Relaxed structures from a DFT study of interstitial H at the P core of the 90° Shockley partial in InP (F-43m)

They can include metastable forms and reference structures, such as a clean host or a free molecule. Learned potentials proposed many of the starting structures, and made any amorphous part.

The defect in the dipole's cell (HIn288P288, net moment 1 μB), relaxed in r2SCAN:
577
Lattice="20.4103 -20.5032 0.021 22.9027 20.5032 -0.0398 0 0 16.707" pbc="T T T"
P 21.226 -17.527 0.017
In 23.617 -16.664 0.017
P 16.282 -14.1 0.022
In 18.698 -13.245 0.017
P 11.418 -10.685 0.028
P 18.673 -10.682 0.008
In 30.653 -6.495 0.004
In 8.952 -6.385 0.021
P 37.655 -3.87 0.046
P 8.856 -3.826 0.021
In 3.968 -2.989 0.013
P 39.69 -0.44 -0.017
In 1.13 0.423 0.01
In 8.184 0.415 0.048
P 36.876 2.937 0.013
In 39.285 3.838 -0.004
P 31.892 6.326 0.027
P 17.439 6.448 -0.007
P 24.6 6.416 -0.017
In 34.315 7.228 0.007
In 19.831 7.292 -0.017
In 27.024 7.255 -0.01
P 19.838 9.842 -0.006
P 27.054 9.817 -0.01
In 15.041 10.648 0.018
In 22.235 10.697 -0.015
In 29.475 10.668 0.006
P 29.442 13.234 -0.011
P 22.182 13.253 -0.014
In 17.368 14.086 0.009
In 24.586 14.101 -0.019
P 24.461 16.658 -0.028
In 19.614 17.517 -0.01
P 3.564 -0.446 0.064
In 37.235 0.364 0.087
In 31.892 3.734 0.084
P 14.995 13.192 0.065
In 33.09 -3.208 0.174
In 14.546 0.602 0.18
P 33.032 -0.665 0.313
In 12.034 0.603 1.482
P 12.747 -3.732 1.936
In 12.669 -6.316 2.035
P 29.965 -0.489 2.042
P 22.93 -0.43 2.045
In 25.378 0.44 1.977
P 11.428 3.045 2.015
P 25.71 2.986 2.047
In 6.758 3.897 2.037
In 13.79 3.953 2.045
In 9.069 7.288 2.026
P 17.632 -17.515 2.111
In 20.035 -16.656 2.108
P 19.917 -14.099 2.1
P 27.089 -14.062 2.067
In 15.032 -13.277 2.112
In 22.319 -13.245 2.094
P 15.037 -10.693 2.1
P 22.282 -10.688 2.087
P 29.454 -10.678 2.067
In 31.866 -9.888 2.076
In 10.216 -9.783 2.119
In 17.462 -9.831 2.098
In 24.68 -9.826 2.084
P 31.851 -7.355 2.072
P 17.513 -7.262 2.099
P 24.708 -7.273 2.078
P 10.23 -7.193 2.107
In 19.939 -6.409 2.087
In 27.107 -6.428 2.073
P 27.204 -3.874 2.061
P 5.226 -3.827 2.113
P 20.09 -3.847 2.088
In 22.517 -2.972 2.067
In 29.597 -3.03 2.067
In 7.646 -2.933 2.145
In 15.27 -2.944 2.056
In 36.522 -2.905 2.139
P 35.915 -0.452 2.088
P 15.875 -0.447 2.111
In 4.789 0.43 2.139
In 18.257 0.435 2.09
In 40.874 0.434 2.061
P 4.4 2.974 2.08
P 18.501 2.987 2.071
In 35.589 3.693 2.118
In 28.174 3.808 2.054
In 20.898 3.86 2.068
P 35.515 6.302 2.086
P 21.002 6.416 2.072
P 28.246 6.379 2.07
P 13.843 6.482 2.073
In 30.687 7.213 2.119
In 16.248 7.278 2.081
In 23.405 7.281 2.072
P 16.245 9.82 2.098
P 23.435 9.839 2.075
P 30.708 9.8 2.092
In 18.633 10.682 2.082
In 25.847 10.693 2.076
P 18.58 13.231 2.085
P 25.812 13.254 2.073
In 20.967 14.097 2.076
In 28.228 14.114 2.079
P 20.839 16.647 2.066
In 23.225 17.508 2.059
P 22.879 20.056 2.056
In 34.221 -6.469 2.189
P 33.069 2.85 2.222
P 34.191 -3.929 2.315
P 7.248 -0.39 2.258
In 32.385 0.377 2.562
P 12.316 -0.432 3.872
In 37.278 0.401 4.015
P 30.642 -4.07 4.127
In 26.079 -2.991 4.149
In 11.631 -2.906 4.093
P 26.402 -0.442 4.133
In 28.783 0.427 4.058
P 14.925 2.98 4.115
P 7.888 3.103 4.147
In 24.504 3.855 4.136
In 10.273 3.953 4.115
P 10.263 6.488 4.116
P 21.236 -17.521 4.197
In 23.63 -16.66 4.19
P 16.293 -14.097 4.193
P 23.512 -14.107 4.182
In 18.707 -13.244 4.187
In 25.903 -13.249 4.171
P 11.42 -10.692 4.201
P 18.68 -10.684 4.181
P 25.856 -10.699 4.169
In 28.252 -9.87 4.158
In 13.833 -9.781 4.178
In 21.091 -9.831 4.176
P 21.134 -7.273 4.171
P 28.247 -7.331 4.159
P 13.858 -7.193 4.156
In 30.66 -6.589 4.162
In 16.307 -6.374 4.182
In 23.538 -6.405 4.165
In 9.028 -6.259 4.197
P 37.707 -3.879 4.187
P 16.423 -3.807 4.186
P 23.672 -3.849 4.158
P 9.064 -3.649 4.202
In 3.942 -3 4.192
In 18.89 -2.971 4.168
P 3.562 -0.453 4.186
P 19.334 -0.435 4.216
P 39.727 -0.432 4.156
In 1.151 0.432 4.171
In 14.714 0.414 4.195
In 21.769 0.44 4.156
P 29.356 2.941 4.172
P 22.08 2.989 4.15
P 36.901 2.957 4.192
In 17.315 3.843 4.152
In 39.308 3.846 4.159
P 31.886 6.323 4.23
P 17.409 6.398 4.166
P 24.614 6.418 4.151
In 34.315 7.22 4.171
In 12.66 7.301 4.16
In 19.804 7.262 4.16
In 27.036 7.274 4.151
P 12.646 9.835 4.161
P 19.825 9.816 4.165
P 27.079 9.844 4.158
In 15.05 10.645 4.188
In 22.222 10.682 4.163
In 29.503 10.716 4.169
P 15.023 13.183 4.225
P 22.174 13.237 4.163
P 29.508 13.3 4.16
In 17.392 14.081 4.176
In 24.576 14.09 4.16
P 24.443 16.645 4.152
In 19.654 17.525 4.16
In 31.87 3.733 4.301
In 32.938 -3.122 4.402
In 8.356 0.591 4.375
P 32.278 -0.639 5.065
In 10.872 0.597 5.676
P 30.2 -0.634 5.915
In 27.112 -6.445 6.249
P 27.199 -3.892 6.24
P 20.09 -3.85 6.248
In 29.601 -3.126 6.204
In 22.513 -2.978 6.246
P 36.219 -0.473 6.163
In 40.908 0.445 6.227
In 25.311 0.465 6.234
P 11.437 3.046 6.178
P 18.481 2.979 6.243
P 25.681 3.005 6.238
In 20.889 3.847 6.236
In 13.827 3.872 6.215
In 28.127 3.86 6.223
P 13.839 6.422 6.229
P 20.997 6.407 6.246
In 9.071 7.286 6.217
In 23.404 7.269 6.239
P 23.432 9.828 6.249
In 25.845 10.678 6.247
P 25.804 13.238 6.246
In 28.218 14.094 6.242
P 20.852 16.646 6.249
In 23.237 17.516 6.248
P 22.923 20.07 6.242
P 17.628 -17.511 6.295
In 20.036 -16.655 6.288
P 19.915 -14.098 6.28
P 27.09 -14.064 6.272
In 15.076 -13.229 6.278
In 22.319 -13.247 6.273
P 15.053 -10.66 6.263
P 22.282 -10.689 6.267
P 29.455 -10.674 6.25
In 31.859 -9.865 6.273
In 10.217 -9.782 6.285
In 17.478 -9.819 6.267
In 24.68 -9.827 6.255
P 17.524 -7.258 6.257
P 24.709 -7.273 6.253
P 31.851 -7.328 6.275
P 10.229 -7.192 6.283
In 34.243 -6.505 6.335
In 19.947 -6.407 6.257
In 12.668 -6.315 6.267
P 5.208 -3.853 6.27
P 12.737 -3.726 6.271
In 36.532 -3.022 6.267
In 7.619 -2.945 6.269
In 15.241 -2.923 6.297
P 7.027 -0.446 6.318
P 22.908 -0.436 6.25
In 4.648 0.431 6.3
In 18.113 0.437 6.296
P 4.392 2.984 6.264
In 35.67 3.834 6.283
In 6.761 3.892 6.263
P 28.23 6.418 6.25
P 35.563 6.398 6.265
In 30.669 7.249 6.288
In 16.233 7.263 6.254
P 16.241 9.809 6.272
P 30.701 9.826 6.265
In 18.635 10.665 6.254
P 18.591 13.213 6.254
In 20.975 14.093 6.254
P 34.204 -3.963 6.419
P 15.648 -0.383 6.411
P 33.243 2.924 6.402
In 33.906 0.445 6.749
P 10.572 -0.45 8.049
In 29.104 0.439 8.128
P 26.613 -0.429 8.228
In 37.38 0.393 8.229
In 25.901 -13.2 8.347
P 25.877 -10.653 8.344
In 28.28 -9.816 8.336
P 21.134 -7.263 8.349
P 28.305 -7.264 8.339
P 13.89 -7.237 8.332
In 23.543 -6.399 8.342
P 30.79 -3.868 8.33
P 16.473 -3.847 8.344
P 23.686 -3.838 8.332
In 18.918 -2.99 8.344
In 26.095 -2.96 8.315
In 11.273 -2.926 8.265
P 19.336 -0.452 8.339
P 39.777 -0.451 8.327
In 21.741 0.448 8.323
P 7.938 2.983 8.328
P 22.063 2.994 8.331
P 29.39 2.977 8.282
P 14.995 3.108 8.33
In 39.305 3.85 8.348
In 10.294 3.904 8.277
In 17.377 3.906 8.334
In 24.484 3.869 8.325
P 10.259 6.446 8.297
P 17.44 6.447 8.34
P 24.595 6.423 8.337
In 12.66 7.257 8.316
In 19.832 7.291 8.337
In 27.018 7.264 8.343
P 12.652 9.795 8.323
P 19.839 9.84 8.347
P 27.051 9.825 8.344
In 22.238 10.693 8.34
P 22.186 13.248 8.344
P 29.44 13.239 8.341
In 17.396 14.039 8.343
In 24.591 14.098 8.339
P 24.468 16.654 8.335
In 19.647 17.495 8.338
P 21.238 -17.521 8.379
In 23.628 -16.655 8.374
P 16.286 -14.092 8.374
P 23.52 -14.097 8.361
In 18.704 -13.24 8.369
P 11.417 -10.677 8.38
P 18.676 -10.678 8.361
In 13.841 -9.81 8.358
In 21.09 -9.824 8.354
In 8.951 -6.382 8.373
In 16.329 -6.404 8.35
In 30.708 -6.431 8.353
P 37.698 -3.92 8.354
P 8.855 -3.823 8.375
In 3.975 -2.992 8.373
P 3.584 -0.447 8.432
In 1.161 0.431 8.392
In 8.184 0.415 8.401
P 36.894 2.933 8.367
In 31.878 3.77 8.423
P 31.885 6.352 8.375
In 34.311 7.24 8.351
In 15.045 10.637 8.363
In 29.473 10.674 8.355
P 15.009 13.181 8.408
In 14.547 0.601 8.534
In 33.2 -3.087 8.582
P 33.949 -0.619 9.205
In 12.034 0.602 9.833
P 35.99 -0.62 10.14
P 12.746 -3.729 10.29
P 29.998 -0.499 10.287
In 25.374 0.446 10.321
P 27.088 -14.062 10.422
In 22.321 -13.241 10.447
P 22.286 -10.685 10.439
P 29.449 -10.68 10.42
In 31.861 -9.9 10.425
In 24.684 -9.822 10.435
P 31.844 -7.367 10.424
P 24.716 -7.267 10.427
In 19.939 -6.409 10.439
In 27.117 -6.422 10.42
In 12.669 -6.313 10.389
P 27.216 -3.865 10.402
P 20.09 -3.846 10.44
In 22.515 -2.969 10.416
In 29.615 -3.043 10.404
In 15.268 -2.943 10.411
P 22.929 -0.427 10.395
In 18.254 0.438 10.449
In 40.873 0.446 10.433
P 4.403 2.974 10.438
P 11.428 3.044 10.366
P 18.5 2.99 10.426
P 25.703 2.992 10.397
In 35.549 3.706 10.438
In 28.164 3.818 10.401
In 6.761 3.897 10.39
In 20.897 3.864 10.425
In 13.79 3.951 10.397
P 35.509 6.309 10.429
P 21 6.42 10.43
P 28.242 6.387 10.421
P 13.844 6.479 10.424
In 9.067 7.285 10.378
In 16.25 7.27 10.431
In 23.404 7.282 10.43
P 16.248 9.811 10.446
P 23.434 9.84 10.434
P 30.705 9.815 10.443
In 18.637 10.674 10.439
In 25.847 10.692 10.435
P 18.583 13.224 10.446
P 25.812 13.254 10.434
In 20.972 14.088 10.434
In 28.229 14.112 10.436
P 20.843 16.642 10.43
In 23.23 17.507 10.42
P 22.873 20.056 10.422
P 17.639 -17.509 10.467
In 20.045 -16.65 10.466
P 19.918 -14.096 10.454
In 15.03 -13.276 10.461
P 15.035 -10.693 10.452
In 10.215 -9.777 10.472
In 17.461 -9.831 10.451
P 17.513 -7.262 10.451
P 10.23 -7.188 10.46
In 34.228 -6.548 10.544
P 5.228 -3.828 10.473
In 36.518 -3.131 10.457
In 7.648 -2.934 10.502
P 15.873 -0.446 10.468
In 4.797 0.43 10.506
In 30.677 7.233 10.467
P 7.255 -0.39 10.615
P 33.028 2.879 10.562
P 34.172 -4.016 10.701
In 32.309 0.409 10.879
P 12.313 -0.431 12.227
In 28.816 0.421 12.347
In 11.631 -2.906 12.448
P 39.586 -0.439 12.444
In 37.108 0.418 12.418
In 23.63 -16.661 12.546
P 16.278 -14.109 12.544
P 23.508 -14.109 12.536
In 18.697 -13.253 12.54
In 25.9 -13.252 12.525
P 18.675 -10.692 12.534
P 25.851 -10.703 12.522
In 28.247 -9.875 12.513
In 13.834 -9.778 12.531
In 21.087 -9.835 12.528
P 21.133 -7.276 12.521
P 28.239 -7.337 12.51
P 13.859 -7.191 12.509
In 30.654 -6.605 12.517
In 16.308 -6.373 12.535
In 23.537 -6.406 12.513
P 30.626 -4.086 12.475
P 16.425 -3.806 12.54
P 23.674 -3.85 12.503
In 18.892 -2.97 12.522
In 26.08 -2.989 12.489
P 3.552 -0.455 12.545
P 26.426 -0.442 12.459
In 1.137 0.428 12.54
In 21.775 0.44 12.511
P 29.355 2.941 12.508
P 14.924 2.981 12.47
P 22.081 2.989 12.505
P 36.855 2.966 12.514
P 7.89 3.101 12.501
In 17.315 3.844 12.508
In 39.293 3.832 12.504
In 10.275 3.949 12.467
In 24.505 3.854 12.493
P 17.408 6.4 12.523
P 24.615 6.417 12.508
P 10.261 6.484 12.467
In 34.313 7.227 12.522
In 12.658 7.293 12.512
In 19.803 7.265 12.519
In 27.039 7.27 12.51
P 12.643 9.826 12.512
P 19.822 9.82 12.529
P 27.08 9.84 12.516
In 15.055 10.611 12.543
In 22.221 10.682 12.523
In 29.504 10.715 12.528
P 22.17 13.239 12.526
P 29.51 13.299 12.517
In 17.39 14.061 12.541
In 24.574 14.09 12.519
P 24.44 16.646 12.515
In 19.634 17.522 12.507
P 21.236 -17.523 12.554
P 11.421 -10.687 12.552
In 9.029 -6.261 12.553
P 37.691 -3.888 12.572
P 9.065 -3.651 12.558
In 3.941 -3 12.55
P 19.338 -0.434 12.571
In 14.712 0.415 12.551
In 31.85 3.778 12.639
P 31.877 6.355 12.576
P 15.03 13.143 12.585
In 8.36 0.591 12.731
In 32.918 -3.142 12.76
P 32.213 -0.653 13.294
In 10.878 0.598 14.038
P 30.171 -0.643 14.236
P 11.437 3.048 14.533
P 17.603 -17.518 14.639
In 20.018 -16.667 14.637
P 19.902 -14.109 14.633
P 27.086 -14.07 14.625
In 22.308 -13.255 14.625
In 15.077 -13.229 14.636
P 15.054 -10.66 14.616
P 22.273 -10.697 14.619
P 29.447 -10.686 14.603
In 31.852 -9.882 14.625
In 10.219 -9.786 14.641
In 17.478 -9.82 14.621
In 24.67 -9.834 14.607
P 17.525 -7.259 14.609
P 24.695 -7.281 14.604
P 31.833 -7.349 14.631
P 10.232 -7.196 14.638
In 27.098 -6.453 14.599
In 19.949 -6.408 14.609
In 12.669 -6.316 14.621
P 5.209 -3.855 14.625
P 20.095 -3.851 14.599
P 27.176 -3.9 14.587
P 12.739 -3.727 14.625
In 29.579 -3.142 14.552
In 22.52 -2.98 14.595
In 7.621 -2.947 14.624
P 36.166 -0.471 14.585
P 22.929 -0.439 14.598
In 40.787 0.427 14.567
In 25.34 0.456 14.576
P 4.392 2.981 14.618
P 18.481 2.98 14.599
P 25.688 2.998 14.591
In 20.89 3.846 14.591
In 28.136 3.84 14.579
In 35.653 3.843 14.645
In 6.761 3.888 14.616
In 13.828 3.874 14.571
P 13.838 6.423 14.585
P 20.998 6.406 14.601
P 28.236 6.402 14.606
P 35.563 6.404 14.614
In 9.068 7.276 14.569
In 16.233 7.26 14.613
In 23.405 7.267 14.596
P 16.24 9.805 14.639
P 23.433 9.826 14.605
P 30.703 9.823 14.623
In 18.628 10.677 14.617
In 25.846 10.675 14.604
P 18.576 13.229 14.634
P 25.805 13.236 14.601
In 20.962 14.104 14.611
In 28.219 14.091 14.599
P 20.826 16.661 14.605
In 23.215 17.522 14.599
P 22.84 20.071 14.576
In 34.231 -6.547 14.681
In 36.489 -3.025 14.651
In 15.243 -2.923 14.651
P 7.029 -0.447 14.672
In 4.649 0.429 14.652
In 18.116 0.437 14.65
P 33.225 2.962 14.712
In 30.671 7.245 14.655
P 34.182 -4.015 14.752
P 15.65 -0.383 14.765
In 33.829 0.474 14.902
P 10.572 -0.453 16.407
H 31.706 -0.647 16.506
In 29.101 0.416 16.543
In 11.274 -2.929 16.62
P 26.612 -0.443 16.591
P 29.399 2.958 16.643
In 10.294 3.905 16.633
P 23.509 -14.107 16.713
In 25.89 -13.216 16.7
P 25.857 -10.672 16.698
In 13.841 -9.813 16.713
In 21.086 -9.828 16.708
In 28.259 -9.848 16.69
P 21.13 -7.267 16.703
P 28.257 -7.305 16.692
P 13.891 -7.239 16.686
In 16.33 -6.405 16.703
In 23.539 -6.404 16.697
P 30.688 -3.957 16.688
P 16.477 -3.848 16.697
P 23.681 -3.843 16.687
In 18.923 -2.991 16.696
In 26.092 -2.973 16.676
P 19.346 -0.454 16.69
In 21.755 0.442 16.671
P 7.939 2.983 16.682
P 22.069 2.989 16.683
P 14.995 3.11 16.685
In 17.377 3.907 16.69
In 24.491 3.861 16.679
P 10.258 6.446 16.651
In 12.659 7.26 16.672
P 12.649 9.797 16.679
